Relaxed structures: PbTiO3/CaSnO3 on NdGaO3(001)

Each layer is strained to the substrate's lattice, and an alloy is one ordered cell. In a superlattice, the layers' middles were held while the interfaces relaxed.

Bulk CaSnO3, strained in its (001) plane, started from a⁻a⁻c⁺ tilts (CaSnO3), relaxed in r2SCAN:
{"group": "Pnma", "cell": {"a": 5.47, "b": 8.039, "c": 5.47}, "sites": [["Ca", "4c", 0.0491, 0.75, 0.4882], ["O", "4c", 0.0334, 0.25, 0.0989], ["O", "8d", 0.1964, 0.0537, 0.6948], ["Sn", "4a", 0, 0, 0]]}

Bulk CaSnO3, strained in its (001) plane, started from a⁻a⁻c⁻ tilts (CaSnO3), relaxed in r2SCAN:
{"group": "C2/c", "cell": {"a": 9.762, "b": 5.47, "c": 5.47, "beta": 123.6}, "sites": [["Ca", "4e", 0, 0.2571, 0.75], ["O", "4e", 0, 0.3236, 0.25], ["O", "8f", 0.2147, 0.0638, 0.1511], ["Sn", "4d", 0.25, 0.25, 0.5]]}

A superlattice of the two layers (11 Ca, 72 O, 13 Pb, 11 Sn and 13 Ti atoms), relaxed in r2SCAN:
120
Lattice="5.47 0 0 0 5.47 0 0 -0.0032 48.1144" pbc="T T T"
Ti 2.686 2.697 0.135
Sn 0.015 5.435 0.06
O 3.849 1.184 0.367
O 4.298 3.842 0.373
Ca 5.421 2.492 1.969
O 2.277 2.86 2.009
Ca 2.786 5.215 1.965
O 0.497 0.154 2.057
O 3.78 1.054 3.598
O 4.409 3.794 3.589
Sn 2.746 2.729 4.042
Sn 5.455 5.468 4.042
O 1.068 1.655 4.459
O 1.662 4.381 4.451
Ca 2.663 0.265 6.028
O 3.284 2.546 6.038
Ca 0.071 3.001 6.034
O 4.92 5.28 6.037
O 1.066 1.661 7.607
O 1.669 4.396 7.607
Sn 0 0 8.039
Sn 2.735 2.735 8.039
O 3.801 1.074 8.471
O 4.404 3.809 8.471
O 0.541 0.183 10.049
Ca 5.406 2.467 10.049
O 2.194 2.918 10.049
Ca 2.799 5.202 10.049
O 3.801 1.074 11.627
O 4.404 3.809 11.627
Sn 0 0 12.058
Sn 2.735 2.735 12.058
O 1.066 1.661 12.49
O 1.669 4.396 12.49
Ca 2.671 0.268 14.068
O 3.276 2.552 14.068
Ca 0.064 3.003 14.068
O 4.929 5.287 14.068
O 1.066 1.657 15.626
O 1.664 4.397 15.652
Sn 5.462 0.008 16.073
Sn 2.732 2.733 16.071
O 3.79 1.071 16.505
O 4.4 3.812 16.514
O 0.516 0.207 18.076
Ca 5.394 2.493 18.111
O 2.198 2.889 18.07
Ca 2.781 5.195 18.093
O 3.792 1.085 19.699
O 4.373 3.831 19.71
Sn 0.005 0.01 20.079
Sn 2.697 2.722 20.082
O 1.698 4.445 20.328
O 0.972 1.747 20.506
O 3.105 2.735 22.149
Pb 2.716 0.1 22.192
O 5.21 5.314 22.162
Ca 0.011 2.912 22.297
O 1.231 1.479 23.91
O 1.454 4.148 23.971
Ti 5.46 0.095 24.1
Ti 2.78 2.823 24.092
O 3.995 1.233 24.239
O 4.237 3.952 24.259
O 2.613 2.656 26.115
Pb 0.031 2.872 26.134
O 0.143 5.422 26.111
Pb 2.749 0.137 26.154
Ti 0.026 0.074 28.109
O 4.191 1.403 28.064
Ti 2.732 2.807 28.105
O 4.028 4.143 28.055
O 1.5 1.206 28.17
O 1.255 3.943 28.161
Pb 2.756 0.081 30.124
O 2.773 2.692 30.114
Pb 5.466 2.818 30.123
O 5.439 5.423 30.114
Ti 0 -0.001 32.11
O 3.967 1.231 32.112
O 1.232 1.501 32.107
Ti 2.735 2.734 32.11
O 4.238 3.966 32.112
O 1.503 4.236 32.107
O 0.004 -0.001 34.11
Pb 2.734 -0.001 34.11
Pb 0.001 2.734 34.11
O 2.731 2.734 34.11
Ti 0 -0.002 36.111
O 1.503 1.231 36.113
O 4.238 1.501 36.109
Ti 2.735 2.733 36.111
O 1.232 3.966 36.113
O 3.967 4.236 36.109
Pb 2.736 -0.002 38.112
O 5.466 -0.002 38.112
Pb -0.001 2.733 38.112
O 2.739 2.733 38.112
O 3.986 1.287 40.139
O 1.214 1.55 40.084
Ti 2.728 2.676 40.136
O 4.218 4.029 40.137
O 1.511 4.289 40.078
Ti 0.012 5.413 40.09
O 0.077 0.063 42.113
Pb 0.02 2.608 42.099
O 2.652 2.815 42.091
Pb 2.73 5.33 42.098
O 4.16 1.473 44.02
O 4.045 4.205 44.03
Ti 5.459 5.41 44.072
O 1.372 1.413 44.18
Ti 2.753 2.671 44.173
O 1.355 4.147 44.19
O 5.285 0.079 46.109
Pb 5.466 2.644 46.055
O 2.905 2.775 46.116
Pb 2.728 5.372 46.055
O 1.128 1.675 47.992
O 1.702 4.35 47.986
